Relaxed structures: P-43m Cu3VS4(110) on P-43m Cu3TaS4(110)

1 cell of Cu3VS4(110) on 1 of Cu3TaS4(110), with [001] along [001]; the film is strained by +2.0% and +2.0% in the plane and −1.3% along its normal. The learned potential PET-MAD placed the film on the substrate, for up to three pairs of terminations. DFT then relaxed up to 6 Å on each side of the interface, with the rest of the substrate held and the rest of the film rigid, and the same atoms of each slab alone.

The interface (33 Cu, 44 S, 5 Ta and 6 V atoms), relaxed in r2SCAN+rVV10:
88
Lattice="5.4481 0 0 0 7.7047 0 0 0 56" pbc="T T F"
S 4.171 4.212 7.24
Cu 2.97 6 7.691
S 1.366 2.035 9.099
Ta 2.741 3.852 9.055
Cu 0.016 3.923 9.153
S 1.402 5.798 9.241
Cu 2.653 1.918 11.016
S 4.036 3.804 10.971
Cu 2.778 5.724 11.092
S 4.054 7.703 11.09
Cu 0 0 12.97
Ta 2.724 0 12.97
S 1.391 1.885 12.97
S 1.391 5.819 12.97
S 4.057 0 14.855
Cu 2.724 1.926 14.896
S 4.057 3.852 14.937
Cu 2.724 5.779 14.896
S 1.391 1.967 16.822
Cu 0 3.852 16.822
Ta 2.724 3.852 16.822
S 1.391 5.738 16.822
Cu 2.724 1.926 18.748
S 4.057 3.852 18.708
Cu 2.724 5.779 18.748
S 4.057 0 18.789
Cu 0 0 20.675
Ta 2.724 0 20.675
S 1.391 1.885 20.675
S 1.391 5.819 20.675
S 4.056 0 22.561
Cu 2.724 1.928 22.599
S 4.055 3.852 22.643
Cu 2.724 5.776 22.598
S 1.388 1.967 24.518
Ta 2.721 3.853 24.53
Cu 5.445 3.852 24.526
S 1.388 5.738 24.517
Cu 2.735 1.891 26.442
S 4.054 3.853 26.413
Cu 2.734 5.815 26.441
S 4.007 0 26.518
V 2.717 0 28.313
Cu 5.441 0 28.313
S 1.432 1.793 28.303
S 1.432 5.912 28.303
S 4.001 0 30.106
Cu 2.746 1.928 30.167
S 3.999 3.852 30.233
Cu 2.745 5.777 30.167
S 1.429 2.059 32.026
V 2.712 3.852 32.027
Cu 5.438 3.852 32.025
S 1.429 5.645 32.026
S 4.001 3.852 33.815
Cu 2.741 1.923 33.886
Cu 2.739 5.78 33.888
S 4.003 7.703 33.961
Cu 5.439 0.002 35.753
S 1.433 1.795 35.751
S 1.427 5.91 35.753
V 2.714 7.704 35.753
S 4.001 0 37.545
Cu 2.739 1.927 37.617
Cu 2.741 5.775 37.616
S 4.003 3.851 37.691
S 1.427 2.058 39.482
V 2.714 3.851 39.482
Cu 5.439 3.854 39.483
S 1.433 5.647 39.481
Cu 2.741 1.923 41.345
S 4.001 3.852 41.274
Cu 2.739 5.78 41.346
S 4.003 7.703 41.42
Cu 5.439 0.002 43.212
S 1.433 1.795 43.21
S 1.427 5.91 43.212
V 2.714 7.704 43.212
S 3.998 7.703 45.004
Cu 2.696 1.908 45.103
Cu 2.768 5.758 45.064
S 3.988 3.815 45.159
Cu 5.44 3.872 46.938
S 1.395 5.7 46.886
S 1.454 2.095 47.005
V 2.713 3.831 46.963
Cu 2.938 5.824 48.414
S 4.029 3.975 48.748

The strained slab of P-43m Cu3VS4(110) alone (18 Cu, 24 S and 6 V atoms), relaxed in r2SCAN+rVV10:
48
Lattice="5.4481 0 0 0 7.7047 0 0 0 35.84" pbc="T T F"
S 4.042 0.115 6.807
Cu 2.877 1.923 7.051
S 1.452 5.961 8.54
Cu 5.447 0.025 8.612
V 2.724 7.701 8.592
S 1.417 1.855 8.662
Cu 2.699 5.768 10.431
S 3.997 7.676 10.4
Cu 2.769 1.901 10.496
S 3.992 3.852 10.533
S 1.427 2.058 12.332
V 2.708 3.855 12.326
Cu 5.433 3.852 12.324
S 1.423 5.643 12.323
S 3.995 3.852 14.117
Cu 2.736 1.923 14.188
Cu 2.733 5.78 14.19
S 3.997 7.703 14.263
Cu 5.434 0.002 16.055
S 1.427 1.795 16.053
S 1.421 5.91 16.055
V 2.709 7.704 16.055
S 3.995 -0.001 17.846
Cu 2.733 1.927 17.919
Cu 2.736 5.775 17.917
S 3.997 3.851 17.992
S 1.421 2.058 19.784
V 2.709 3.851 19.784
Cu 5.434 3.854 19.784
S 1.427 5.647 19.782
Cu 2.736 1.923 21.646
S 3.995 3.852 21.576
Cu 2.733 5.78 21.648
S 3.997 7.703 21.721
Cu 5.434 0.002 23.513
S 1.427 1.795 23.512
S 1.421 5.91 23.513
V 2.709 7.704 23.513
S 3.992 7.703 25.305
Cu 2.691 1.907 25.404
Cu 2.762 5.758 25.366
S 3.982 3.815 25.461
Cu 5.434 3.872 27.24
S 1.39 5.7 27.187
S 1.448 2.095 27.307
V 2.707 3.831 27.264
Cu 2.932 5.824 28.716
S 4.024 3.975 29.05
